Relaxed surfaces of Ba3Cu2O6 (I4/mmm)

Miller indices refer to the conventional cell with roughly a = 4.0 Å, c = 21.7 Å. A slab's termination, or an adsorbate's site, needn't be the most stable one. Unless it was free, the lattice is the bulk crystal's, which may come from another functional.

A (001) slab (6 Ba, 4 Cu and 12 O atoms), relaxed in r2SCAN:
22
Lattice="5.6067 0 0 0 5.607 0 0 0 24.0228" pbc="T T F"
O 0 0 7.921
O 2.803 2.804 7.921
Ba 2.803 0 8.19
Ba 0 2.804 8.19
Cu 0 0 9.856
Cu 2.803 2.804 9.856
O 1.402 1.402 10.116
O 4.205 1.402 10.116
O 1.402 4.205 10.116
O 4.205 4.205 10.116
Ba 2.803 0 12.011
Ba 0 2.804 12.011
O 1.402 1.402 13.907
O 4.205 1.402 13.907
O 1.402 4.205 13.907
O 4.205 4.205 13.907
Cu 0 0 14.167
Cu 2.803 2.804 14.167
Ba 2.803 0 15.833
Ba 0 2.804 15.833
O 0 0 16.102
O 2.803 2.804 16.102
